Relaxed structures from a DFT study of the hcp Ru(10-10) / 6.9 O atoms per nm² / hcp Ru(10-10) junction

They can include metastable forms and reference structures, such as a clean host or a free molecule. Learned potentials proposed many of the starting structures, and made any amorphous part.

The stack (O4Ru98), relaxed in r2SCAN under constraints:
102
Lattice="6.8862 0 0 3.1517 8.369 0 0 0 36" pbc="T T F"
Ru 5.824 0.837 6.5
Ru 3.7 2.511 6.5
Ru 1.576 4.185 6.5
Ru 6.338 5.858 6.5
Ru 4.214 7.532 6.5
Ru 3.443 0 7.281
Ru 1.319 1.674 7.281
Ru 6.081 3.348 7.281
Ru 3.957 5.021 7.281
Ru 8.719 6.695 7.281
Ru 0 0 8.842
Ru 4.762 1.674 8.842
Ru 2.638 3.348 8.842
Ru 7.4 5.021 8.842
Ru 5.276 6.695 8.842
Ru 2.381 0.837 9.623
Ru 7.143 2.511 9.623
Ru 5.019 4.185 9.623
Ru 2.895 5.858 9.623
Ru 7.657 7.532 9.623
Ru 5.815 0.842 11.202
Ru 3.706 2.501 11.203
Ru 1.581 4.19 11.187
Ru 6.331 5.86 11.183
Ru 4.194 7.542 11.192
Ru 6.094 3.375 11.929
Ru 1.32 1.682 11.988
Ru 3.965 5.025 12.003
Ru 8.706 6.696 11.985
Ru 6.599 8.368 11.983
Ru 4.778 1.686 13.444
Ru 2.581 3.37 13.54
Ru 3.199 8.318 13.496
Ru 7.394 5.03 13.558
Ru 5.299 6.694 13.578
Ru 7.211 2.42 14.286
Ru 4.926 4.212 14.307
Ru 2.891 5.834 14.343
Ru 7.659 7.534 14.29
Ru 2.371 0.858 14.354
O 5.424 2.464 15.21
O 5.16 0.021 15.933
Ru 1.581 4.146 15.898
Ru 6.251 5.915 15.904
Ru 4.235 7.499 15.887
Ru 3.602 2.596 16.045
Ru 1.353 1.611 16.619
O 6.685 4.196 16.736
Ru 3.378 0.063 16.765
Ru 3.876 5.076 16.774
Ru 8.744 6.666 16.752
O 6.423 1.75 17.459
Ru 2.589 3.356 18.311
Ru 5.222 6.742 18.322
Ru 4.633 1.788 18.381
Ru 7.343 5.051 18.38
Ru 3.184 8.364 18.356
Ru 2.378 0.841 19.131
Ru 2.814 5.885 19.1
Ru 7.603 7.552 19.121
Ru 7.069 2.527 19.227
Ru 4.914 4.26 19.175
Ru 5.756 0.838 20.736
Ru 3.64 2.529 20.68
Ru 8.394 4.207 20.684
Ru 6.292 5.883 20.679
Ru 4.145 7.559 20.663
Ru 3.381 0.02 21.469
Ru 1.256 1.709 21.459
Ru 6.028 3.372 21.459
Ru 3.914 5.041 21.464
Ru 8.665 6.721 21.473
Ru 6.836 0.021 23.029
Ru 4.699 1.705 23.031
Ru 2.578 3.375 23.04
Ru 7.341 5.047 23.031
Ru 5.215 6.723 23.044
Ru 2.325 0.859 23.825
Ru 7.085 2.536 23.821
Ru 4.954 4.215 23.824
Ru 2.833 5.886 23.817
Ru 7.6 7.556 23.815
Ru 5.767 0.862 25.382
Ru 3.642 2.536 25.382
Ru 8.404 4.21 25.382
Ru 6.28 5.883 25.382
Ru 4.156 7.557 25.382
Ru 3.385 0.025 26.162
Ru 1.261 1.699 26.162
Ru 6.023 3.373 26.162
Ru 3.899 5.047 26.162
Ru 8.661 6.72 26.162
Ru 6.829 0.025 27.724
Ru 4.704 1.699 27.724
Ru 2.58 3.373 27.724
Ru 7.342 5.047 27.724
Ru 5.218 6.72 27.724
Ru 2.323 0.862 28.504
Ru 7.085 2.536 28.504
Ru 4.961 4.21 28.504
Ru 2.837 5.883 28.504
Ru 7.599 7.557 28.504

The stack (O4Ru98), relaxed in r2SCAN under constraints:
102
Lattice="6.8862 0 0 3.1517 8.369 0 0 0 36" pbc="T T F"
Ru 5.824 0.837 6.5
Ru 3.7 2.511 6.5
Ru 1.576 4.185 6.5
Ru 6.338 5.858 6.5
Ru 4.214 7.532 6.5
Ru 3.443 0 7.281
Ru 1.319 1.674 7.281
Ru 6.081 3.348 7.281
Ru 3.957 5.021 7.281
Ru 8.719 6.695 7.281
Ru 0 0 8.842
Ru 4.762 1.674 8.842
Ru 2.638 3.348 8.842
Ru 7.4 5.021 8.842
Ru 5.276 6.695 8.842
Ru 2.381 0.837 9.623
Ru 7.143 2.511 9.623
Ru 5.019 4.185 9.623
Ru 2.895 5.858 9.623
Ru 7.657 7.532 9.623
Ru 5.825 0.829 11.181
Ru 3.708 2.516 11.174
Ru 8.461 4.19 11.181
Ru 6.334 5.861 11.18
Ru 4.211 7.53 11.186
Ru 1.322 1.678 11.96
Ru 6.083 3.345 11.986
Ru 3.952 5.025 11.967
Ru 8.715 6.687 11.964
Ru 6.593 8.368 11.993
Ru 6.883 0.005 13.521
Ru 5.277 6.687 13.546
Ru 4.755 1.676 13.559
Ru 2.636 3.345 13.558
Ru 7.408 5.017 13.551
Ru 2.372 0.816 14.25
Ru 7.138 2.507 14.247
Ru 5.022 4.187 14.344
Ru 2.901 5.864 14.339
Ru 7.662 7.544 14.348
Ru 5.841 0.857 15.838
Ru 3.69 2.52 15.785
Ru 1.588 4.169 15.769
Ru 6.296 5.905 15.891
Ru 4.248 7.5 15.885
Ru 6.041 3.393 16.634
Ru 3.963 4.999 16.644
Ru 6.688 8.339 16.644
O 0.698 0.863 16.716
Ru 8.695 6.701 16.707
O 2.974 1.708 17.509
O 7.858 3.297 17.499
O 3.248 4.141 18.291
Ru 5.288 6.673 18.301
Ru 6.869 0.006 18.364
Ru 4.791 1.612 18.374
Ru 7.296 5.034 18.364
Ru 2.85 5.874 19.123
Ru 7.688 7.469 19.117
Ru 2.358 0.836 19.239
Ru 7.142 2.484 19.222
Ru 4.991 4.148 19.17
Ru 5.81 0.817 20.663
Ru 6.321 5.83 20.66
Ru 4.197 7.51 20.669
Ru 3.694 2.498 20.761
Ru 8.46 4.188 20.758
Ru 1.31 1.66 21.449
Ru 6.077 3.328 21.449
Ru 3.949 5 21.487
Ru 8.707 6.686 21.461
Ru 6.576 8.356 21.457
Ru 4.749 1.66 23.021
Ru 2.624 3.327 23.048
Ru 7.39 5.006 23.015
Ru 5.269 6.686 23.044
Ru 3.145 8.348 23.041
Ru 2.371 0.814 23.827
Ru 7.124 2.489 23.834
Ru 5.007 4.176 23.826
Ru 2.886 5.844 23.821
Ru 7.65 7.513 23.827
Ru 5.813 0.82 25.385
Ru 3.689 2.494 25.385
Ru 8.451 4.167 25.385
Ru 6.327 5.841 25.385
Ru 4.203 7.515 25.385
Ru 1.308 1.657 26.165
Ru 6.07 3.33 26.165
Ru 3.946 5.004 26.165
Ru 8.708 6.678 26.165
Ru 6.584 8.352 26.165
Ru 4.751 1.657 27.727
Ru 2.627 3.33 27.727
Ru 7.389 5.004 27.727
Ru 5.265 6.678 27.727
Ru 10.027 8.352 27.727
Ru 2.37 0.82 28.507
Ru 7.132 2.494 28.507
Ru 5.008 4.167 28.507
Ru 2.884 5.841 28.507
Ru 7.646 7.515 28.507

The stack (O4Ru98), relaxed in r2SCAN under constraints:
102
Lattice="6.8862 0 0 3.1517 8.369 0 0 0 36" pbc="T T F"
Ru 5.824 0.837 6.5
Ru 3.7 2.511 6.5
Ru 1.576 4.185 6.5
Ru 6.338 5.858 6.5
Ru 4.214 7.532 6.5
Ru 3.443 0 7.281
Ru 1.319 1.674 7.281
Ru 6.081 3.348 7.281
Ru 3.957 5.021 7.281
Ru 8.719 6.695 7.281
Ru 0 0 8.842
Ru 4.762 1.674 8.842
Ru 2.638 3.348 8.842
Ru 7.4 5.021 8.842
Ru 5.276 6.695 8.842
Ru 2.381 0.837 9.623
Ru 7.143 2.511 9.623
Ru 5.019 4.185 9.623
Ru 2.895 5.858 9.623
Ru 7.657 7.532 9.623
Ru 5.825 0.83 11.181
Ru 3.679 2.514 11.189
Ru 8.452 4.196 11.204
Ru 6.347 5.858 11.207
Ru 4.225 7.539 11.187
Ru 6.059 3.328 11.925
Ru 1.305 1.663 11.998
Ru 3.959 5.03 11.993
Ru 8.718 6.699 11.999
Ru 6.598 8.366 11.972
Ru 4.768 1.662 13.543
Ru 2.701 3.319 13.505
Ru 7.389 5.007 13.452
Ru 5.242 6.74 13.531
Ru 10.026 8.359 13.578
Ru 7.237 2.461 14.294
Ru 4.974 4.253 14.278
Ru 2.891 5.845 14.292
Ru 2.395 0.879 14.355
Ru 7.664 7.553 14.36
O 6.773 4.19 15.211
Ru 5.845 0.837 15.904
Ru 3.72 2.548 15.855
O 2.186 5.003 15.915
Ru 4.231 7.567 15.918
Ru 6.243 5.942 16.037
Ru 1.4 1.646 16.621
Ru 3.413 0.017 16.732
O 5.453 2.581 16.747
Ru 3.922 5.037 16.802
Ru 8.682 6.748 16.75
O 7.749 3.39 17.449
Ru 6.865 0.027 18.304
Ru 5.249 6.708 18.305
Ru 4.75 1.732 18.368
Ru 2.667 3.329 18.378
Ru 7.297 5.123 18.368
Ru 2.4 0.843 19.14
Ru 2.876 5.919 19.129
Ru 7.655 7.593 19.094
Ru 7.136 2.573 19.212
Ru 4.942 4.263 19.157
Ru 5.816 0.886 20.662
Ru 3.682 2.554 20.669
Ru 8.467 4.251 20.734
Ru 6.339 5.918 20.663
Ru 4.196 7.586 20.686
Ru 1.299 1.723 21.446
Ru 3.418 0.042 21.463
Ru 6.074 3.387 21.451
Ru 3.958 5.071 21.459
Ru 8.706 6.749 21.469
Ru 6.875 0.05 23.027
Ru 4.75 1.721 23.03
Ru 2.625 3.395 23.028
Ru 7.379 5.075 23.024
Ru 5.257 6.746 23.034
Ru 2.374 0.886 23.817
Ru 7.128 2.56 23.814
Ru 5 4.238 23.819
Ru 2.876 5.911 23.811
Ru 7.644 7.581 23.812
Ru 5.81 0.887 25.375
Ru 3.686 2.56 25.375
Ru 8.448 4.234 25.375
Ru 6.324 5.908 25.375
Ru 4.2 7.582 25.375
Ru 3.429 0.05 26.156
Ru 1.305 1.723 26.156
Ru 6.067 3.397 26.156
Ru 3.943 5.071 26.156
Ru 8.705 6.745 26.156
Ru 6.872 0.05 27.717
Ru 4.748 1.723 27.717
Ru 2.624 3.397 27.717
Ru 7.386 5.071 27.717
Ru 5.262 6.745 27.717
Ru 2.367 0.887 28.498
Ru 7.129 2.56 28.498
Ru 5.005 4.234 28.498
Ru 2.881 5.908 28.498
Ru 7.643 7.582 28.498

The stack (O4Ru98), relaxed in r2SCAN under constraints:
102
Lattice="6.8862 0 0 3.1517 8.369 0 0 0 36" pbc="T T F"
Ru 5.824 0.837 6.5
Ru 3.7 2.511 6.5
Ru 1.576 4.185 6.5
Ru 6.338 5.858 6.5
Ru 4.214 7.532 6.5
Ru 3.443 0 7.281
Ru 1.319 1.674 7.281
Ru 6.081 3.348 7.281
Ru 3.957 5.021 7.281
Ru 8.719 6.695 7.281
Ru 0 0 8.842
Ru 4.762 1.674 8.842
Ru 2.638 3.348 8.842
Ru 7.4 5.021 8.842
Ru 5.276 6.695 8.842
Ru 2.381 0.837 9.623
Ru 7.143 2.511 9.623
Ru 5.019 4.185 9.623
Ru 2.895 5.858 9.623
Ru 7.657 7.532 9.623
Ru 5.826 0.83 11.182
Ru 3.675 2.518 11.191
Ru 8.45 4.189 11.203
Ru 6.35 5.856 11.205
Ru 4.223 7.542 11.189
Ru 6.057 3.325 11.929
Ru 3.452 0.001 11.974
Ru 1.302 1.667 12.002
Ru 3.96 5.033 11.99
Ru 8.721 6.698 11.997
Ru 7.397 5.002 13.446
Ru 2.699 3.315 13.51
Ru 5.259 6.745 13.531
Ru 4.769 1.652 13.57
Ru 10.026 8.356 13.567
Ru 7.217 2.462 14.314
Ru 4.986 4.234 14.258
Ru 2.899 5.855 14.274
Ru 2.38 0.875 14.352
Ru 7.659 7.544 14.356
O 6.784 4.205 15.211
Ru 5.8 0.829 15.903
Ru 3.789 2.532 15.877
O 2.199 5.034 15.91
Ru 4.243 7.538 15.919
Ru 6.267 5.974 16.009
Ru 1.358 1.638 16.61
Ru 3.431 0.052 16.721
Ru 3.933 4.971 16.782
Ru 8.689 6.763 16.756
O 5.188 3.383 17.106
O 7.734 3.391 17.435
Ru 6.88 0.052 18.284
Ru 4.754 1.754 18.31
Ru 5.29 6.722 18.288
Ru 2.635 3.321 18.389
Ru 7.35 5.144 18.376
Ru 2.402 0.836 19.126
Ru 4.964 4.233 19.141
Ru 2.889 5.932 19.115
Ru 7.672 7.604 19.09
Ru 7.141 2.564 19.202
Ru 6.339 5.915 20.647
Ru 5.817 0.887 20.65
Ru 3.678 2.555 20.68
Ru 8.473 4.252 20.723
Ru 4.206 7.587 20.678
Ru 1.302 1.724 21.44
Ru 6.079 3.392 21.439
Ru 3.965 5.075 21.447
Ru 3.426 0.046 21.454
Ru 8.717 6.753 21.451
Ru 6.88 0.053 23.014
Ru 4.758 1.724 23.019
Ru 2.635 3.395 23.013
Ru 7.386 5.08 23.013
Ru 5.265 6.746 23.021
Ru 2.38 0.886 23.804
Ru 7.136 2.562 23.805
Ru 5.009 4.24 23.805
Ru 2.883 5.913 23.802
Ru 7.649 7.584 23.801
Ru 5.817 0.888 25.364
Ru 3.693 2.562 25.364
Ru 8.455 4.236 25.364
Ru 6.331 5.91 25.364
Ru 4.207 7.584 25.364
Ru 3.436 0.051 26.145
Ru 1.312 1.725 26.145
Ru 6.074 3.399 26.145
Ru 3.95 5.073 26.145
Ru 8.712 6.747 26.145
Ru 6.879 0.051 27.706
Ru 4.755 1.725 27.706
Ru 2.631 3.399 27.706
Ru 7.393 5.073 27.706
Ru 5.269 6.747 27.706
Ru 2.374 0.888 28.487
Ru 7.136 2.562 28.487
Ru 5.012 4.236 28.487
Ru 2.888 5.91 28.487
Ru 7.65 7.584 28.487

The stack (O4Ru98), relaxed in r2SCAN under constraints:
102
Lattice="6.8862 0 0 3.1517 8.369 0 0 0 36" pbc="T T F"
Ru 5.824 0.837 6.5
Ru 3.7 2.511 6.5
Ru 1.576 4.185 6.5
Ru 6.338 5.858 6.5
Ru 4.214 7.532 6.5
Ru 3.443 0 7.281
Ru 1.319 1.674 7.281
Ru 6.081 3.348 7.281
Ru 3.957 5.021 7.281
Ru 8.719 6.695 7.281
Ru 0 0 8.842
Ru 4.762 1.674 8.842
Ru 2.638 3.348 8.842
Ru 7.4 5.021 8.842
Ru 5.276 6.695 8.842
Ru 2.381 0.837 9.623
Ru 7.143 2.511 9.623
Ru 5.019 4.185 9.623
Ru 2.895 5.858 9.623
Ru 7.657 7.532 9.623
Ru 5.822 0.835 11.181
Ru 3.707 2.511 11.182
Ru 8.459 4.19 11.181
Ru 6.332 5.859 11.184
Ru 4.216 7.531 11.183
Ru 3.441 0 11.978
Ru 1.324 1.681 11.96
Ru 6.083 3.347 11.989
Ru 3.953 5.022 11.968
Ru 8.713 6.689 11.967
Ru 4.724 1.68 13.549
Ru 5.281 6.68 13.521
Ru 10.01 8.361 13.503
Ru 2.641 3.358 13.575
Ru 7.419 5.021 13.561
Ru 2.364 0.806 14.288
Ru 7.128 2.499 14.287
Ru 5.033 4.19 14.324
Ru 2.901 5.865 14.322
Ru 7.648 7.547 14.338
Ru 3.709 2.543 15.824
Ru 1.61 4.202 15.8
Ru 5.884 0.826 15.856
O 1 1.219 15.869
Ru 6.292 5.902 15.885
Ru 4.218 7.544 15.903
Ru 6.009 3.402 16.632
Ru 6.674 8.322 16.646
Ru 3.986 5.028 16.663
Ru 8.7 6.682 16.686
O 2.936 1.691 17.491
O 7.832 3.274 17.477
Ru 4.759 1.563 18.336
Ru 7.245 5.012 18.323
Ru 5.22 6.652 18.283
Ru 9.934 8.307 18.306
Ru 7.059 2.422 19.144
O 2.882 3.746 19.1
Ru 4.884 4.139 19.113
Ru 2.816 5.79 19.065
Ru 7.627 7.432 19.083
Ru 2.272 0.763 19.168
Ru 5.735 0.775 20.644
Ru 6.271 5.787 20.63
Ru 4.133 7.469 20.646
Ru 3.64 2.466 20.681
Ru 8.404 4.159 20.68
Ru 1.24 1.607 21.394
Ru 6.043 3.285 21.419
Ru 8.638 6.654 21.447
Ru 6.5 8.313 21.408
Ru 3.909 4.973 21.465
Ru 4.685 1.618 22.979
Ru 2.558 3.284 23.008
Ru 7.327 4.964 22.99
Ru 5.207 6.645 23.001
Ru 9.967 8.312 23
Ru 2.309 0.775 23.788
Ru 7.061 2.454 23.787
Ru 4.946 4.13 23.787
Ru 2.818 5.803 23.785
Ru 7.588 7.475 23.784
Ru 5.749 0.78 25.345
Ru 3.625 2.454 25.345
Ru 8.387 4.128 25.345
Ru 6.263 5.802 25.345
Ru 4.139 7.476 25.345
Ru 1.244 1.617 26.126
Ru 6.006 3.291 26.126
Ru 3.882 4.965 26.126
Ru 8.644 6.639 26.126
Ru 6.52 8.312 26.126
Ru 4.687 1.617 27.687
Ru 2.563 3.291 27.687
Ru 7.325 4.965 27.687
Ru 5.201 6.639 27.687
Ru 9.963 8.312 27.687
Ru 2.306 0.78 28.468
Ru 7.068 2.454 28.468
Ru 4.944 4.128 28.468
Ru 2.82 5.802 28.468
Ru 7.582 7.476 28.468

The stack (O4Ru99), relaxed in r2SCAN under constraints:
103
Lattice="6.8862 0 0 3.1517 8.369 0 0 0 36" pbc="T T F"
Ru 5.824 0.837 6.5
Ru 3.7 2.511 6.5
Ru 1.576 4.185 6.5
Ru 6.338 5.858 6.5
Ru 4.214 7.532 6.5
Ru 3.443 0 7.281
Ru 1.319 1.674 7.281
Ru 6.081 3.348 7.281
Ru 3.957 5.021 7.281
Ru 8.719 6.695 7.281
Ru 0 0 8.842
Ru 4.762 1.674 8.842
Ru 2.638 3.348 8.842
Ru 7.4 5.021 8.842
Ru 5.276 6.695 8.842
Ru 2.381 0.837 9.623
Ru 7.143 2.511 9.623
Ru 5.019 4.185 9.623
Ru 2.895 5.858 9.623
Ru 7.657 7.532 9.623
Ru 5.824 0.833 11.19
Ru 3.702 2.504 11.181
Ru 1.577 4.186 11.18
Ru 6.332 5.864 11.187
Ru 4.21 7.534 11.178
Ru 3.446 0.001 11.97
Ru 1.322 1.667 11.988
Ru 6.081 3.348 11.951
Ru 3.955 5.026 11.976
Ru 8.714 6.698 11.967
Ru 4.751 1.667 13.542
Ru 2.658 3.343 13.536
Ru 7.432 5.068 13.511
Ru 5.282 6.717 13.533
Ru 10.023 8.349 13.556
Ru 7.184 2.426 14.268
Ru 4.951 4.23 14.263
Ru 7.66 7.549 14.344
Ru 2.37 0.842 14.357
Ru 2.91 5.846 14.356
O 6.472 3.848 15.495
Ru 1.621 4.159 15.799
Ru 6.319 5.924 15.795
Ru 5.829 0.753 15.937
Ru 3.672 2.517 15.892
Ru 4.189 7.536 15.934
Ru 1.416 1.547 16.664
Ru 3.823 5.066 16.665
Ru 8.731 6.667 16.75
O 5.366 2.415 16.839
Ru 6.557 8.341 16.756
O 7.636 3.191 17.566
O 5.598 4.843 17.565
Ru 2.647 3.332 18.444
Ru 5.238 6.705 18.431
Ru 3.15 8.327 18.361
Ru 4.72 1.636 18.479
Ru 7.445 5.045 18.548
Ru 2.391 0.788 19.193
Ru 2.868 5.874 19.215
Ru 7.664 7.528 19.182
Ru 7.123 2.456 19.366
Ru 4.989 4.149 19.359
Ru 5.804 0.8 20.775
Ru 3.671 2.486 20.763
Ru 1.583 4.191 20.812
Ru 6.359 5.869 20.805
Ru 4.214 7.515 20.756
Ru 1.3 1.658 21.566
Ru 6.069 3.325 21.556
Ru 3.965 5.003 21.566
Ru 8.729 6.686 21.571
Ru 6.581 8.356 21.565
Ru 4.757 1.655 23.134
Ru 2.635 3.327 23.144
Ru 7.392 5.004 23.132
Ru 5.263 6.687 23.136
Ru 3.149 8.349 23.14
Ru 2.382 0.817 23.925
Ru 7.142 2.488 23.928
Ru 5.007 4.17 23.928
Ru 2.882 5.844 23.925
Ru 7.649 7.516 23.916
Ru 5.817 0.82 25.482
Ru 3.693 2.493 25.482
Ru 8.455 4.167 25.482
Ru 6.331 5.841 25.482
Ru 4.206 7.515 25.482
Ru 1.312 1.656 26.263
Ru 6.074 3.33 26.263
Ru 3.95 5.004 26.263
Ru 8.712 6.678 26.263
Ru 6.588 8.352 26.263
Ru 4.755 1.656 27.825
Ru 2.631 3.33 27.825
Ru 7.393 5.004 27.825
Ru 5.269 6.678 27.825
Ru 10.031 8.352 27.825
Ru 2.374 0.82 28.605
Ru 7.136 2.493 28.605
Ru 5.012 4.167 28.605
Ru 2.888 5.841 28.605
Ru 7.65 7.515 28.605

The stack (O4Ru95), relaxed in r2SCAN under constraints:
99
Lattice="6.8862 0 0 3.1517 8.369 0 0 0 36" pbc="T T F"
Ru 5.824 0.837 6.5
Ru 3.7 2.511 6.5
Ru 1.576 4.185 6.5
Ru 6.338 5.858 6.5
Ru 4.214 7.532 6.5
Ru 3.443 0 7.281
Ru 1.319 1.674 7.281
Ru 6.081 3.348 7.281
Ru 3.957 5.021 7.281
Ru 8.719 6.695 7.281
Ru 0 0 8.842
Ru 4.762 1.674 8.842
Ru 2.638 3.348 8.842
Ru 7.4 5.021 8.842
Ru 5.276 6.695 8.842
Ru 2.381 0.837 9.623
Ru 7.143 2.511 9.623
Ru 5.019 4.185 9.623
Ru 2.895 5.858 9.623
Ru 7.657 7.532 9.623
Ru 5.826 0.836 11.177
Ru 3.7 2.512 11.176
Ru 1.577 4.186 11.176
Ru 6.339 5.859 11.174
Ru 4.214 7.532 11.176
Ru 3.443 0.001 11.965
Ru 1.321 1.674 11.966
Ru 6.083 3.35 11.968
Ru 3.96 5.023 11.963
Ru 8.72 6.696 11.971
Ru 4.756 1.668 13.543
Ru 2.636 3.352 13.537
Ru 7.401 5.028 13.55
Ru 5.279 6.695 13.548
Ru 3.156 8.365 13.542
Ru 2.388 0.844 14.336
Ru 7.138 2.514 14.323
Ru 5.022 4.186 14.329
Ru 2.902 5.857 14.329
Ru 7.663 7.545 14.334
Ru 5.836 0.839 15.784
Ru 3.69 2.519 15.785
Ru 8.456 4.191 15.784
Ru 6.345 5.875 15.8
Ru 4.243 7.53 15.798
Ru 1.277 1.624 16.691
Ru 6.038 3.302 16.683
Ru 3.912 4.968 16.693
Ru 8.721 6.669 16.681
Ru 3.481 0.054 16.76
Ru 5.933 1.174 18.362
O 1.973 2.572 18.357
Ru 3.987 2.672 18.362
O 6.739 4.224 18.359
Ru 1.84 4.584 18.359
O 4.662 5.876 18.358
Ru 6.656 6.273 18.36
O 9.474 7.572 18.358
Ru 4.595 7.904 18.359
Ru 3.482 0.055 19.959
Ru 1.28 1.627 20.024
Ru 6.038 3.301 20.032
Ru 3.916 4.972 20.024
Ru 8.724 6.669 20.033
Ru 5.84 0.839 20.922
Ru 3.691 2.521 20.921
Ru 8.458 4.193 20.922
Ru 6.348 5.878 20.907
Ru 4.245 7.533 20.907
Ru 2.39 0.848 22.376
Ru 7.141 2.515 22.389
Ru 5.024 4.19 22.382
Ru 2.906 5.86 22.383
Ru 7.668 7.548 22.377
Ru 4.756 1.669 23.174
Ru 2.635 3.352 23.182
Ru 7.402 5.028 23.169
Ru 5.281 6.695 23.171
Ru 3.158 8.363 23.179
Ru 3.445 0.001 24.756
Ru 1.321 1.675 24.756
Ru 6.083 3.348 24.756
Ru 3.959 5.022 24.756
Ru 8.721 6.696 24.756
Ru 5.826 0.838 25.537
Ru 3.702 2.512 25.537
Ru 1.578 4.185 25.537
Ru 6.34 5.859 25.537
Ru 4.216 7.533 25.537
Ru 2.383 0.838 27.098
Ru 7.145 2.512 27.098
Ru 5.021 4.185 27.098
Ru 2.897 5.859 27.098
Ru 7.659 7.533 27.098
Ru 0.002 0.001 27.879
Ru 4.764 1.675 27.879
Ru 2.64 3.348 27.879
Ru 7.402 5.022 27.879
Ru 5.278 6.696 27.879

The stack (O4Ru98), relaxed in r2SCAN under constraints:
102
Lattice="6.8862 0 0 3.1517 8.369 0 0 0 36" pbc="T T F"
Ru 5.824 0.837 6.5
Ru 3.7 2.511 6.5
Ru 1.576 4.185 6.5
Ru 6.338 5.858 6.5
Ru 4.214 7.532 6.5
Ru 3.443 0 7.281
Ru 1.319 1.674 7.281
Ru 6.081 3.348 7.281
Ru 3.957 5.021 7.281
Ru 8.719 6.695 7.281
Ru 0 0 8.842
Ru 4.762 1.674 8.842
Ru 2.638 3.348 8.842
Ru 7.4 5.021 8.842
Ru 5.276 6.695 8.842
Ru 2.381 0.837 9.623
Ru 7.143 2.511 9.623
Ru 5.019 4.185 9.623
Ru 2.895 5.858 9.623
Ru 7.657 7.532 9.623
Ru 5.821 0.829 11.184
Ru 3.704 2.52 11.183
Ru 1.578 4.186 11.191
Ru 6.337 5.858 11.181
Ru 4.213 7.529 11.191
Ru 3.437 0.006 11.993
Ru 1.321 1.671 11.96
Ru 6.086 3.345 11.994
Ru 3.957 5.028 11.967
Ru 8.721 6.688 11.972
Ru 0.009 0.007 13.531
Ru 4.759 1.668 13.544
Ru 2.632 3.342 13.525
Ru 7.404 5.024 13.543
Ru 5.277 6.694 13.537
Ru 2.394 0.817 14.261
Ru 7.13 2.527 14.258
Ru 5.017 4.171 14.35
Ru 2.904 5.865 14.319
Ru 7.653 7.536 14.326
Ru 5.765 0.861 15.843
Ru 8.435 4.258 15.847
Ru 3.717 2.472 15.859
Ru 6.338 5.863 15.89
Ru 4.248 7.495 15.868
Ru 6.024 3.396 16.625
O 0.609 0.802 16.724
O 1.953 2.57 16.696
Ru 4.008 5.018 16.686
Ru 8.694 6.693 16.665
Ru 6.647 8.326 16.707
Ru 4.729 1.677 18.232
Ru 7.402 5.083 18.237
Ru 2.744 3.331 18.311
Ru 5.314 6.673 18.287
Ru 3.17 8.237 18.328
O 6.49 1.61 19.048
O 7.827 3.375 19.025
Ru 2.478 0.758 19.147
Ru 5.008 4.185 19.095
Ru 2.978 5.821 19.099
Ru 7.641 7.507 19.096
Ru 5.853 0.822 20.715
Ru 3.731 2.498 20.668
Ru 1.587 4.153 20.703
Ru 6.345 5.83 20.662
Ru 4.244 7.498 20.667
Ru 3.966 5.001 21.443
Ru 8.739 6.666 21.432
Ru 6.623 8.355 21.426
Ru 1.374 1.62 21.501
Ru 6.076 3.353 21.5
Ru 4.783 1.64 23.009
Ru 2.662 3.33 23.001
Ru 7.431 5.006 23.003
Ru 5.304 6.669 23.007
Ru 3.164 8.336 23.002
Ru 2.387 0.821 23.787
Ru 7.165 2.486 23.794
Ru 5.058 4.148 23.786
Ru 2.92 5.839 23.8
Ru 7.681 7.5 23.803
Ru 5.847 0.812 25.363
Ru 3.723 2.485 25.363
Ru 1.599 4.159 25.363
Ru 6.361 5.833 25.363
Ru 4.237 7.507 25.363
Ru 1.342 1.648 26.143
Ru 6.104 3.322 26.143
Ru 3.98 4.996 26.143
Ru 8.742 6.67 26.143
Ru 6.618 8.344 26.143
Ru 4.785 1.648 27.705
Ru 2.661 3.322 27.705
Ru 7.423 4.996 27.705
Ru 5.299 6.67 27.705
Ru 3.175 8.344 27.705
Ru 2.404 0.812 28.485
Ru 7.166 2.485 28.485
Ru 5.042 4.159 28.485
Ru 2.918 5.833 28.485
Ru 7.68 7.507 28.485
